Relaxed point defects in FeCoPt2 (P4/mmm)

Each is one defect in a periodic cell, named by the atoms that it adds and removes. Nearby atoms may have rearranged, and its site needn't be the most stable one. Unless it was free, the lattice is the bulk crystal's, which may come from another functional.

One Fe vacancy (Co16Fe15Pt32, net moment 92.8 μB), relaxed in r2SCAN:
63
Lattice="0 -7.663 7.4443 -7.663 0 7.4443 -15.326 -15.326 14.8887" pbc="T T T"
Fe -3.831 -3.831 3.722
Fe 0 -3.831 3.722
Fe -3.831 0 3.722
Pt -1.916 -3.827 5.566
Pt -3.827 -1.916 5.566
Fe -7.663 -7.663 7.444
Fe -3.848 -7.663 7.444
Co -5.748 -5.748 7.444
Co -1.971 -5.692 7.444
Fe -7.663 -3.848 7.444
Fe -3.831 -3.831 7.444
Co -5.692 -1.971 7.444
Pt -1.9 -7.663 9.241
Pt -7.663 -1.9 9.241
Pt -7.663 -9.575 9.314
Pt -3.836 -9.579 9.322
Pt -9.575 -7.663 9.314
Pt -5.751 -7.663 9.314
Pt -7.663 -5.751 9.314
Pt -9.579 -3.836 9.322
Fe -11.494 -11.494 11.167
Fe -7.663 -11.494 11.167
Co -9.555 -9.555 11.189
Co -5.771 -9.555 11.189
Fe -11.494 -7.663 11.167
Fe -7.663 -7.663 11.211
Co -9.555 -5.771 11.189
Co -5.771 -5.771 11.189
Pt -9.579 -11.499 13.011
Pt -5.747 -11.499 13.011
Pt -11.499 -9.579 13.011
Pt -11.499 -5.747 13.011
Pt -7.663 -9.563 13.092
Pt -9.563 -7.663 13.092
Fe -11.478 -15.326 14.889
Co -13.355 -13.355 14.889
Co -9.578 -13.411 14.889
Fe -15.326 -11.478 14.889
Fe -11.494 -11.494 14.889
Co -13.411 -9.578 14.889
Co -9.634 -9.634 14.889
Pt -13.426 -15.326 16.685
Pt -15.326 -13.426 16.685
Pt -11.49 -17.242 16.767
Pt -11.49 -13.41 16.767
Pt -17.242 -11.49 16.767
Pt -13.41 -11.49 16.767
Co -17.218 -17.218 18.589
Co -13.434 -17.218 18.589
Fe -15.326 -15.326 18.566
Co -17.218 -13.434 18.589
Co -13.434 -13.434 18.589
Pt -15.326 -21.089 20.536
Pt -13.41 -19.153 20.455
Pt -15.326 -17.238 20.464
Pt -21.089 -15.326 20.536
Pt -17.238 -15.326 20.464
Pt -13.414 -15.326 20.464
Pt -19.153 -13.41 20.455
Pt -15.326 -13.414 20.464
Co -17.241 -17.241 22.333
Pt -19.162 -21.073 24.211
Pt -21.073 -19.162 24.211
